Relaxed structures from a DFT study of a Si vacancy near the interface of SiO2 on Si0.75Ge0.25(001) strained to Si

They can include metastable forms and reference structures, such as a clean host or a free molecule. Learned potentials proposed many of the starting structures, and made any amorphous part.

A periodic cell (Ge20H6O69Si112, charge +1, net moment 1 μB), relaxed in HSE06:
207
Lattice="10.8886 0 0 0 10.8886 0 0.5327 0.1803 30.2467" pbc="T T T"
O 3.151 8.153 0.005
O 0.517 10.529 0.089
O 8.376 2.892 0.368
Si 1.813 7.277 0.4
Si 4.348 4.203 0.623
Si 4.228 9.238 0.632
Si 1.434 1.028 0.663
Si 7.297 1.705 0.749
Si 9.062 9.113 0.819
Si 9.568 3.836 1.007
Si 7.794 7.157 1.244
Si 0.439 8.996 1.314
Si 2.748 5.523 1.821
Si 5.706 2.899 2.026
Si 5.736 8.073 2.023
Si 3.062 10.882 1.963
Si 8.225 0.021 2.097
Si 0.194 2.463 2.065
Si 8.803 5.457 2.608
Si 1.457 4.074 3.228
Si 4.256 1.518 3.302
Si 4.189 6.768 3.263
Si 1.527 9.671 3.29
Si 6.811 9.604 3.431
Si 9.632 1.288 3.472
Si 7.04 4.16 3.499
Ge 10.659 5.361 4.409
Si 2.788 8.145 4.583
Si 2.828 2.812 4.678
Ge 5.414 0.048 4.787
Si 8.261 2.668 4.803
Ge 5.493 5.443 4.765
Si 8.206 8.285 4.769
Ge 0.102 10.832 4.816
Ge 1.276 6.8 5.895
Ge 1.478 1.429 6.116
Si 4.124 4.091 6.149
Si 9.576 4.055 6.126
Ge 6.878 6.872 6.14
Si 4.045 9.498 6.097
Ge 6.861 1.364 6.193
Si 9.572 9.511 6.19
Si 2.693 5.463 7.408
Si 5.485 2.763 7.533
Si 10.953 2.751 7.513
Si 8.235 5.433 7.486
Si 10.931 8.137 7.475
Si 5.444 8.215 7.504
Si 2.777 10.886 7.503
Si 8.234 10.885 7.561
Si 4.126 1.381 8.847
Si 4.06 6.836 8.821
Si 9.583 6.789 8.846
Si 1.407 9.507 8.835
Si 9.571 1.4 8.889
Si 1.441 4.083 8.853
Si 6.88 4.094 8.871
Si 6.844 9.525 8.879
Si 2.816 2.748 10.229
Ge 10.936 5.411 10.244
Ge 5.46 5.45 10.218
Si 2.77 8.209 10.239
Si 8.225 8.151 10.192
Ge 10.922 10.859 10.247
Si 8.23 2.763 10.271
Ge 5.464 10.915 10.253
Ge 1.467 1.368 11.635
Ge 6.883 6.826 11.649
Si 9.527 9.473 11.612
Ge 6.831 1.423 11.686
Si 4.148 4.072 11.658
Si 9.589 4.072 11.68
Ge 1.446 6.8 11.652
Si 4.096 9.564 11.651
Si 10.975 2.717 13.009
Si 2.851 5.438 13.04
Si 10.873 8.117 12.987
Si 5.485 8.236 12.967
Si 8.165 10.82 12.962
Si 5.467 2.791 13.135
Si 8.254 5.434 13.058
Si 2.793 10.906 13.101
Si 9.554 1.286 14.22
Si 1.368 9.437 14.302
Si 1.494 4.053 14.368
Si 4.209 6.887 14.353
Si 6.813 9.522 14.4
Si 4.117 1.417 14.531
Si 6.911 4.138 14.476
Si 9.571 6.805 14.46
Si 10.835 10.752 15.568
Si 8.316 2.651 15.657
Si 2.764 8.168 15.691
Ge 11.028 5.412 15.765
Ge 5.712 5.743 15.83
Si 8.196 8.21 15.778
Si 2.956 2.972 15.915
Ge 5.518 10.916 15.877
O 0.993 0.871 16.319
Si 10.013 3.621 16.934
Si 7.241 1.169 17.116
Si 4.144 4.594 17.062
Si 1.754 6.572 17.084
Si 3.924 9.61 17.108
Si 9.346 9.749 17.058
Si 0.741 2.013 17.438
O 2.246 2.631 17.407
Ge 6.886 7.174 17.501
O 2.96 5.598 17.611
O 8.309 10.91 17.604
H 2.984 10.54 17.788
O 4.956 3.978 18.331
H 9.56 4.016 18.278
O 6.743 2.023 18.412
O 1.037 7.215 18.392
O 9.926 8.957 18.371
Si 5.322 8.582 18.642
O 11.151 1.265 18.788
Si 6.258 3.409 19.091
O 7.487 4.474 19.131
Si 10.575 7.679 19.135
O 9.541 6.421 19.178
Si 7.97 6.014 19.386
O 5.95 9.852 19.493
O 4.757 7.548 19.793
Si 10.91 1.258 20.379
O 5.799 3.117 20.596
O 10.998 8.161 20.618
O 9.331 1.211 20.782
O 0.682 2.607 20.932
O 4.658 0.778 21.036
O 7.745 6.278 20.988
Si 5.665 10.411 20.993
O 0.685 10.782 20.965
O 3.258 2.941 21.343
Si 4.59 7.675 21.404
Si 4.726 2.326 21.497
Si 10.915 9.441 21.595
O 7.05 10.922 21.633
O 1.615 4.967 21.662
Si 1.777 3.348 21.843
O 3.071 7.265 21.765
O 4.968 9.198 21.821
Si 8.608 0.277 21.9
O 9.347 9.729 21.89
O 5.55 6.68 22.229
Si 7.034 6.09 22.435
Si 2.358 6.069 22.579
O 6.981 4.543 22.928
O 5.282 2.475 23.013
O 0.768 9.13 22.988
O 8.807 0.969 23.348
O 1.467 2.857 23.35
O 3.487 5.23 23.383
O 7.751 6.928 23.626
O 1.373 6.689 23.692
Si 6.225 3.464 23.876
H 1.898 3.296 24.085
Si 0.676 8.055 24.179
O 10.052 7.709 24.547
O 7.259 2.559 24.736
Si 8.146 1.206 24.792
O 5.304 4.269 24.942
Si 3.934 5.11 24.915
Si 8.611 7.18 24.969
O 7.241 10.788 25.152
O 1.382 8.658 25.489
O 2.706 4.306 25.627
O 4.145 6.575 25.551
O 8.744 5.774 25.793
O 9.329 1.392 25.907
O 7.978 8.337 25.928
O 5.48 8.872 26.012
Si 6.944 9.563 26.168
H 2.777 10.64 26.227
O 0.791 2.649 26.452
Si 4.6 7.665 26.651
Si 2.148 9.399 26.686
Si 2.053 3.559 26.896
Si 10.212 2.196 26.988
O 9.425 3.581 27.344
Si 9.022 5.168 27.268
O 3.273 8.37 27.266
O 3.191 2.617 27.535
O 7.04 10.255 27.644
O 5.37 4.155 27.705
O 5.464 6.846 27.76
O 10.258 6.028 27.901
O 1.068 9.796 27.858
O 1.621 4.652 27.993
O 5.399 1.475 28.066
O 7.67 5.384 28.129
O 10.526 1.15 28.256
Si 4.594 2.853 28.287
Si 6.078 5.47 28.352
Si 6.325 0.323 28.728
Si 0.624 5.596 28.829
Si 11.003 10.603 28.855
O 1.519 6.837 29.372
O 9.78 9.725 29.443
O 7.411 1.134 29.607
H 2.252 1.837 29.612
O 5.411 10.256 29.653
O 4.304 3.207 29.855
O 5.76 5.422 29.946
O 10.898 4.789 30.07
H 8.233 6.684 30.16

A periodic cell (Ge20H6O69Si112, charge +1, net moment 1 μB), relaxed in HSE06:
207
Lattice="10.8886 0 0 0 10.8886 0 0.5327 0.1803 30.2467" pbc="T T T"
O 2.809 8.298 0.031
O 10.337 9.648 0.134
O 8.298 2.755 0.184
H 2.085 2.773 0.273
Si 1.607 7.25 0.449
Si 6.596 6.598 0.649
Si 3.889 9.416 0.578
Si 7.294 1.574 0.734
Si 4.448 4.213 0.718
Si 1.439 1.543 0.751
Si 9.371 3.827 0.839
Si 10.872 8.659 1.444
Si 2.732 5.545 1.793
Si 5.403 8.184 1.912
Si 2.822 0.131 1.971
Si 8.17 5.49 1.979
Si 5.709 2.786 2.07
Si 8.275 0.085 2.191
Si 10.844 2.64 2.163
Si 9.569 7.127 3.006
Si 1.423 4.151 3.234
Si 1.334 9.67 3.196
Si 4.177 1.489 3.319
Si 4.046 6.851 3.293
Si 6.812 9.542 3.289
Si 6.931 4.175 3.478
Si 9.539 1.401 3.594
Ge 10.897 5.621 4.505
Si 2.694 8.27 4.593
Si 8.243 8.257 4.622
Ge 5.465 0.052 4.704
Si 2.802 2.858 4.665
Ge 5.431 5.521 4.733
Ge 10.963 10.894 4.81
Si 8.239 2.843 4.863
Ge 1.467 1.478 6.111
Si 4.103 4.142 6.138
Si 9.623 4.237 6.093
Ge 1.394 6.903 6.05
Ge 6.889 6.914 6.083
Si 9.539 9.541 6.133
Si 4.058 9.571 6.061
Ge 6.852 1.425 6.16
Si 2.786 0.059 7.488
Si 5.463 2.8 7.512
Si 10.951 2.844 7.475
Si 2.758 5.519 7.477
Si 8.237 5.517 7.481
Si 10.908 8.215 7.491
Si 5.461 8.266 7.453
Si 8.229 10.928 7.518
Si 9.573 1.457 8.843
Si 6.884 4.134 8.839
Si 4.12 6.896 8.838
Si 1.408 9.573 8.828
Si 4.113 1.437 8.85
Si 1.441 4.137 8.858
Si 9.57 6.863 8.86
Si 6.837 9.585 8.854
Ge 5.457 0.072 10.241
Si 2.806 2.799 10.236
Si 8.228 2.8 10.244
Ge 5.491 5.49 10.222
Ge 10.927 5.463 10.239
Si 8.211 8.22 10.194
Si 2.777 8.258 10.224
Ge 10.925 10.93 10.23
Ge 1.462 1.416 11.64
Ge 1.45 6.846 11.639
Si 9.53 9.534 11.601
Si 4.093 9.609 11.646
Ge 6.832 1.462 11.673
Si 4.154 4.118 11.653
Si 9.582 4.108 11.665
Ge 6.895 6.87 11.655
Si 10.963 2.758 13.008
Si 2.849 5.478 13.033
Si 10.87 8.161 12.974
Si 5.478 8.272 12.962
Si 8.164 10.864 12.962
Si 5.465 2.824 13.128
Si 8.258 5.468 13.056
Si 2.787 10.943 13.098
Si 9.55 1.324 14.229
Si 1.361 9.473 14.298
Si 1.491 4.087 14.359
Si 4.202 6.923 14.35
Si 6.812 9.552 14.394
Si 4.114 1.448 14.529
Si 6.91 4.167 14.47
Si 9.574 6.837 14.454
Si 10.824 10.777 15.573
Si 8.306 2.681 15.668
Si 2.75 8.196 15.687
Ge 11.024 5.436 15.761
Ge 5.702 5.764 15.819
Si 8.186 8.229 15.779
Si 2.943 2.998 15.911
Ge 5.51 10.935 15.873
O 0.982 0.883 16.342
Si 10.011 3.644 16.94
Si 7.23 1.184 17.115
Si 4.134 4.618 17.052
Si 1.745 6.596 17.079
Si 3.918 9.626 17.106
Si 9.336 9.764 17.063
O 2.237 2.656 17.405
Si 0.736 2.031 17.456
Ge 6.877 7.176 17.499
O 2.956 5.628 17.605
O 8.302 10.929 17.605
H 2.987 10.558 17.797
O 4.945 3.995 18.319
H 9.569 4.052 18.284
O 6.717 2.024 18.415
O 1.022 7.228 18.389
O 9.915 8.971 18.378
Si 5.3 8.568 18.639
O 11.158 1.289 18.814
Si 6.235 3.413 19.086
O 7.474 4.468 19.124
Si 10.565 7.69 19.14
O 9.526 6.435 19.189
Si 7.958 6.006 19.386
O 5.934 9.833 19.491
O 4.724 7.538 19.791
Si 10.893 1.256 20.403
O 5.759 3.123 20.588
O 11.005 8.159 20.623
O 9.307 1.193 20.784
O 4.632 0.766 21.009
O 0.647 2.605 20.98
O 7.729 6.237 20.993
Si 5.637 10.395 20.986
O 0.665 10.778 20.993
O 3.229 2.931 21.37
Si 4.568 7.657 21.404
Si 4.699 2.31 21.487
Si 10.898 9.429 21.612
O 7.021 10.904 21.627
O 1.585 4.951 21.751
O 3.058 7.231 21.79
O 4.938 9.184 21.816
Si 8.582 0.245 21.89
Si 1.751 3.327 21.895
O 9.32 9.696 21.868
O 5.536 6.663 22.224
Si 7.011 6.055 22.436
Si 2.352 6.058 22.642
O 5.275 2.425 22.998
O 6.942 4.516 22.956
O 0.727 9.119 23.02
O 8.782 0.909 23.348
O 1.458 2.805 23.393
O 3.481 5.215 23.444
O 7.744 6.899 23.614
O 1.404 6.712 23.768
Si 6.209 3.401 23.882
H 1.897 3.222 24.138
Si 0.662 8.064 24.234
O 10.041 7.67 24.58
O 7.244 2.491 24.736
Si 8.139 1.141 24.799
O 5.272 4.158 24.972
Si 3.9 4.998 24.969
Si 8.598 7.119 24.962
O 7.238 10.719 25.181
O 2.672 4.135 25.627
O 1.333 8.696 25.551
O 8.724 5.677 25.736
O 4.123 6.422 25.693
O 9.338 1.329 25.881
O 7.939 8.242 25.949
O 5.443 8.786 25.942
Si 6.906 9.477 26.162
H 2.781 10.617 26.318
O 0.824 2.451 26.662
Si 4.575 7.622 26.668
Si 2.124 9.387 26.773
Si 2.079 3.428 26.961
Si 10.178 2.029 27.068
Si 9.077 5.068 27.192
O 9.424 3.479 27.324
O 3.26 8.322 27.283
O 3.306 2.606 27.607
O 5.44 4.258 27.698
O 6.932 10.118 27.666
O 10.327 5.942 27.76
O 5.518 6.908 27.819
O 5.587 1.55 27.986
O 1.694 4.596 27.992
O 1.095 9.757 27.983
O 7.768 5.379 28.117
Si 4.743 2.891 28.25
O 10.274 0.902 28.283
Si 6.193 5.537 28.307
Si 6.233 0.244 28.71
Si 0.633 5.517 28.766
Si 11.33 10.765 29.068
O 1.451 6.77 29.362
O 5.099 10.313 29.522
O 1.533 0.905 29.652
O 7.317 0.859 29.726
H 7.723 7.415 29.697
O 4.623 3.296 29.814
O 10.839 4.656 29.934
O 6.025 5.57 30.037

A periodic cell (Ge20H6O69Si112), relaxed in HSE06:
207
Lattice="10.8886 0 0 0 10.8886 0 0.5327 0.1803 30.2467" pbc="T T T"
O 8.402 2.61 0.232
H 2.155 2.804 0.445
Si 3.658 9.454 0.551
Si 6.535 6.571 0.71
Si 7.473 1.362 0.791
Si 1.424 1.576 0.79
Si 9.382 3.8 0.845
Si 4.501 4.081 0.864
Si 2.734 5.416 1.739
Si 5.229 8.122 1.882
Si 2.752 0.123 2.049
Si 8.13 5.417 2.021
Si 10.493 8.756 1.993
Si 5.848 2.608 2.122
Si 8.607 10.571 2.095
Si 10.845 2.638 2.214
Si 9.552 6.912 3.222
Si 6.832 9.428 3.215
Si 1.532 4.051 3.274
Si 4.001 6.694 3.288
Si 4.211 1.412 3.363
Si 1.364 9.598 3.363
Si 6.95 4.076 3.541
Si 9.55 1.271 3.56
Ge 10.965 5.447 4.592
Si 2.833 2.754 4.737
Si 2.741 8.149 4.651
Si 8.18 8.144 4.688
Ge 5.519 10.82 4.685
Ge 5.44 5.457 4.759
Si 8.28 2.716 4.872
Ge 0.091 10.87 4.905
Si 9.663 4.094 6.137
Ge 1.41 6.814 6.105
Si 4.116 9.465 6.079
Ge 6.864 1.331 6.17
Ge 1.512 1.401 6.203
Si 4.128 4.073 6.175
Ge 6.883 6.804 6.164
Si 9.526 9.467 6.151
Si 5.49 2.72 7.53
Si 2.783 5.443 7.522
Si 8.276 5.408 7.508
Si 10.912 8.143 7.51
Si 5.481 8.179 7.512
Si 2.836 10.838 7.519
Si 8.238 10.853 7.549
Si 10.987 2.755 7.551
Si 1.432 9.487 8.849
Si 4.142 1.359 8.871
Si 9.593 1.371 8.88
Si 6.912 4.047 8.864
Si 1.469 4.071 8.907
Si 4.135 6.82 8.885
Si 9.591 6.781 8.88
Si 6.858 9.51 8.891
Ge 5.524 5.417 10.244
Si 8.237 8.145 10.215
Si 2.84 2.724 10.26
Si 8.257 2.729 10.273
Ge 10.956 5.406 10.271
Si 2.793 8.187 10.258
Ge 5.486 10.898 10.27
Ge 10.957 10.853 10.252
Si 9.556 9.465 11.615
Ge 1.486 1.353 11.658
Ge 6.858 1.403 11.698
Si 4.183 4.053 11.67
Si 9.606 4.051 11.685
Ge 1.47 6.787 11.673
Ge 6.918 6.806 11.675
Si 4.111 9.553 11.664
Si 10.992 2.705 13.021
Si 2.879 5.419 13.045
Si 10.892 8.108 12.994
Si 5.505 8.221 12.972
Si 8.197 10.807 12.973
Si 5.498 2.774 13.144
Si 8.285 5.415 13.075
Si 2.813 10.891 13.116
Si 9.576 1.277 14.238
Si 1.377 9.43 14.308
Si 1.515 4.042 14.369
Si 4.228 6.874 14.353
Si 6.836 9.51 14.4
Si 4.143 1.406 14.533
Si 6.936 4.123 14.488
Si 9.597 6.792 14.469
Si 10.856 10.746 15.584
Si 8.336 2.638 15.676
Si 2.771 8.149 15.679
Ge 11.052 5.399 15.771
Ge 5.737 5.738 15.825
Si 8.216 8.2 15.781
Si 2.987 2.969 15.902
Ge 5.543 10.905 15.878
O 1.016 0.851 16.352
Si 10.039 3.61 16.945
Si 4.168 4.591 17.048
Si 7.26 1.155 17.13
Si 1.776 6.557 17.082
Si 3.925 9.601 17.075
Si 9.362 9.738 17.062
Si 0.784 2.018 17.446
O 2.287 2.631 17.401
Ge 6.898 7.17 17.495
O 2.985 5.589 17.613
O 8.328 10.895 17.622
H 2.996 10.529 17.773
O 4.978 3.965 18.314
H 9.595 4.001 18.294
O 6.764 2.01 18.43
O 1.058 7.198 18.392
O 9.948 8.945 18.375
Si 5.302 8.564 18.604
O 0.345 1.308 18.826
Si 6.273 3.404 19.087
O 7.501 4.471 19.138
Si 10.595 7.661 19.129
O 9.556 6.406 19.17
Si 7.98 6.016 19.375
O 5.899 9.852 19.451
O 4.723 7.538 19.757
Si 10.925 1.251 20.399
O 5.79 3.129 20.588
O 11.021 8.134 20.613
O 9.325 1.167 20.704
Si 5.623 10.405 20.95
O 4.645 0.794 21.026
O 7.75 6.305 20.972
O 0.689 10.763 20.966
O 0.655 2.577 21.053
O 3.244 2.949 21.355
Si 4.556 7.671 21.365
Si 4.718 2.341 21.492
Si 10.915 9.418 21.582
O 7.032 10.873 21.562
O 3.052 7.224 21.741
Si 8.588 0.236 21.816
O 1.589 4.94 21.788
O 4.905 9.203 21.775
O 9.338 9.694 21.837
Si 1.778 3.32 21.93
O 5.538 6.699 22.187
Si 7.026 6.136 22.415
Si 2.384 6.061 22.638
O 6.977 4.592 22.917
O 5.287 2.501 22.999
O 0.762 9.119 22.977
O 8.765 0.954 23.24
O 1.55 2.8 23.441
O 3.542 5.245 23.422
O 7.716 7.019 23.59
O 1.469 6.733 23.776
Si 6.244 3.486 23.854
H 1.944 3.262 24.182
Si 0.686 8.076 24.199
O 10.07 7.642 24.486
Si 8.219 1.253 24.714
O 7.293 2.576 24.672
Si 8.605 7.21 24.929
O 5.347 4.252 24.965
Si 4.004 5.135 24.954
O 7.373 10.851 25.238
H 3.288 10.318 25.293
O 1.304 8.754 25.516
O 9.514 1.558 25.628
O 4.288 6.592 25.567
O 2.78 4.403 25.717
O 8.64 5.772 25.697
O 8.086 8.386 25.934
O 5.607 8.847 25.912
Si 7.024 9.589 26.189
Si 2.452 9.613 26.268
O 0.822 2.925 26.56
Si 4.681 7.731 26.633
Si 10.238 2.297 26.861
Si 2.103 3.78 27.043
O 3.36 8.529 27.11
O 9.296 3.581 27.228
Si 8.981 5.173 27.161
O 1.793 10.725 27.239
O 3.208 2.814 27.719
O 10.23 6.021 27.731
O 6.93 10.185 27.7
O 5.383 4.292 27.76
O 5.455 6.957 27.862
O 10.461 1.12 27.97
O 5.472 1.543 28.009
O 1.721 4.968 28.068
O 7.689 5.467 28.093
Si 4.692 2.923 28.325
Si 6.124 5.577 28.375
Si 0.823 0.197 28.485
Si 6.161 0.26 28.757
Si 11.389 5.724 28.826
O 11.325 9.655 29.15
O 0.993 7.106 29.475
O 5.024 10.293 29.535
O 1.57 1.066 29.604
O 7.26 0.845 29.771
H 7.733 7.386 29.792
O 4.686 3.214 29.903
O 10.758 4.692 29.89
O 6.027 5.54 30.087
Si 1.202 8.58 30.136
O 2.822 8.897 30.219

A periodic cell (Ge20H6O69Si112, charge -1, net moment 1 μB), relaxed in HSE06:
207
Lattice="10.8886 0 0 0 10.8886 0 0.5327 0.1803 30.2467" pbc="T T T"
O 8.402 2.624 0.247
H 2.084 2.851 0.448
Si 3.662 9.462 0.565
Si 4.479 4.062 0.718
Si 7.448 1.381 0.785
Si 1.414 1.593 0.809
Si 9.397 3.804 0.856
Si 7.096 7.176 0.931
Si 2.735 5.358 1.738
Si 5.265 8.188 1.903
Si 8.214 5.469 2.031
Si 10.49 8.747 2.001
Si 2.762 0.146 2.055
Si 5.81 2.644 2.078
Si 8.591 10.57 2.083
Si 10.837 2.637 2.246
Si 4.024 6.685 3.234
Si 6.818 9.475 3.25
Si 1.535 4.053 3.299
Si 9.62 6.898 3.268
Si 4.233 1.428 3.371
Si 1.375 9.604 3.353
Si 6.953 4.106 3.482
Si 9.529 1.269 3.561
Ge 0.124 5.458 4.645
Si 2.779 8.156 4.622
Si 2.845 2.756 4.744
Ge 5.455 5.469 4.734
Si 8.195 8.153 4.676
Ge 5.541 10.869 4.728
Si 8.274 2.75 4.849
Ge 0.093 10.875 4.894
Si 9.67 4.103 6.14
Ge 1.464 6.838 6.118
Si 4.131 9.479 6.076
Si 9.536 9.472 6.148
Ge 1.518 1.401 6.202
Ge 6.882 1.38 6.191
Si 4.148 4.089 6.166
Ge 6.896 6.813 6.153
Si 5.5 2.75 7.544
Si 10.993 2.758 7.549
Si 8.284 5.42 7.508
Si 2.816 5.457 7.531
Si 5.497 8.189 7.507
Si 10.933 8.156 7.507
Si 2.841 10.839 7.519
Si 8.255 10.87 7.546
Si 4.15 1.369 8.866
Si 9.608 1.378 8.887
Si 1.483 4.08 8.899
Si 6.924 4.068 8.877
Si 4.159 6.833 8.894
Si 9.607 6.792 8.875
Si 1.442 9.496 8.857
Si 6.872 9.523 8.884
Si 8.252 8.157 10.21
Si 2.849 2.733 10.257
Si 8.268 2.738 10.276
Ge 5.541 5.433 10.259
Ge 10.968 5.413 10.267
Si 2.806 8.194 10.262
Ge 5.496 10.908 10.264
Ge 10.969 10.861 10.261
Si 9.567 9.473 11.619
Ge 1.499 1.364 11.661
Ge 6.867 1.409 11.698
Si 4.193 4.061 11.671
Si 9.619 4.06 11.685
Ge 1.481 6.792 11.674
Ge 6.936 6.822 11.681
Si 4.123 9.564 11.664
Si 11.002 2.713 13.023
Si 2.887 5.423 13.048
Si 10.902 8.113 12.996
Si 5.515 8.232 12.974
Si 8.205 10.814 12.976
Si 5.505 2.779 13.145
Si 8.299 5.423 13.077
Si 2.824 10.899 13.118
Si 9.587 1.284 14.24
Si 1.387 9.437 14.308
Si 1.522 4.047 14.374
Si 4.236 6.882 14.352
Si 6.844 9.518 14.404
Si 4.151 1.413 14.539
Si 6.945 4.129 14.485
Si 9.608 6.797 14.473
Si 10.863 10.749 15.585
Si 8.342 2.643 15.677
Si 2.776 8.154 15.681
Ge 11.059 5.402 15.777
Ge 5.742 5.74 15.822
Si 8.221 8.201 15.782
Si 2.988 2.971 15.909
Ge 5.548 10.91 15.883
O 1.022 0.845 16.367
Si 10.044 3.612 16.949
Si 4.173 4.596 17.046
Si 7.268 1.158 17.13
Si 1.783 6.562 17.085
Si 3.934 9.6 17.08
Si 9.367 9.738 17.061
O 2.287 2.631 17.41
Si 0.784 2.017 17.454
Ge 6.904 7.167 17.496
O 2.993 5.595 17.618
O 8.336 10.898 17.624
H 3.007 10.521 17.79
O 4.986 3.968 18.31
H 9.601 4.003 18.298
O 6.772 2.011 18.431
O 1.064 7.2 18.398
O 9.954 8.946 18.375
Si 5.312 8.56 18.605
O 0.334 1.308 18.833
Si 6.277 3.404 19.086
O 7.505 4.47 19.144
Si 10.598 7.662 19.13
O 9.56 6.407 19.172
Si 7.982 6.016 19.38
O 5.904 9.85 19.453
O 4.736 7.533 19.759
Si 10.911 1.252 20.407
O 5.783 3.123 20.582
O 11.02 8.135 20.615
O 9.313 1.173 20.719
Si 5.615 10.406 20.949
O 4.629 0.79 21.012
O 7.753 6.305 20.975
O 0.672 10.763 20.977
O 0.642 2.582 21.051
O 3.23 2.95 21.327
Si 4.56 7.665 21.366
Si 4.702 2.338 21.479
Si 10.896 9.415 21.587
O 7.016 10.888 21.566
O 3.053 7.22 21.73
Si 8.574 0.234 21.825
O 1.573 4.946 21.768
O 4.901 9.201 21.772
O 9.314 9.686 21.817
Si 1.771 3.328 21.921
O 5.542 6.697 22.19
Si 7.029 6.123 22.42
Si 2.375 6.06 22.626
O 6.976 4.571 22.894
O 5.264 2.497 22.986
O 0.726 9.118 22.989
O 8.758 0.925 23.259
O 1.553 2.804 23.428
O 3.524 5.224 23.395
O 7.721 6.991 23.6
Si 6.23 3.478 23.842
O 1.465 6.738 23.761
H 1.937 3.265 24.178
Si 0.672 8.067 24.21
O 10.067 7.605 24.503
Si 8.185 1.226 24.729
O 7.268 2.553 24.654
O 5.338 4.267 24.931
Si 3.978 5.123 24.935
Si 8.598 7.18 24.953
O 7.33 10.824 25.233
H 3.279 10.307 25.306
O 4.223 6.593 25.526
O 1.293 8.753 25.518
O 9.466 1.528 25.657
O 2.758 4.365 25.676
O 8.621 5.75 25.725
O 8.081 8.376 25.93
O 5.593 8.806 25.92
Si 7.001 9.56 26.2
Si 2.446 9.602 26.285
O 0.775 2.92 26.519
Si 4.656 7.686 26.633
Si 10.207 2.283 26.875
Si 2.069 3.755 27.011
O 3.345 8.508 27.112
O 9.263 3.559 27.25
Si 8.921 5.151 27.207
O 1.792 10.715 27.254
O 3.146 2.757 27.674
O 5.332 4.198 27.676
O 6.931 10.157 27.706
O 10.172 6.001 27.78
O 5.404 6.872 27.822
O 5.427 1.473 27.936
O 10.466 1.111 27.979
O 1.689 4.965 28.011
O 7.614 5.42 28.103
Si 4.641 2.851 28.281
Si 6.033 5.478 28.396
Si 0.824 0.188 28.507
Si 6.149 0.25 28.745
Si 11.379 5.707 28.825
O 11.333 9.641 29.161
O 1 7.093 29.459
O 5.025 10.283 29.538
O 1.558 1.058 29.631
O 7.245 0.884 29.737
H 7.894 7.527 29.726
O 4.606 3.058 29.869
O 10.806 4.652 29.896
O 5.804 5.358 29.993
Si 1.209 8.559 30.148
O 2.828 8.891 30.234
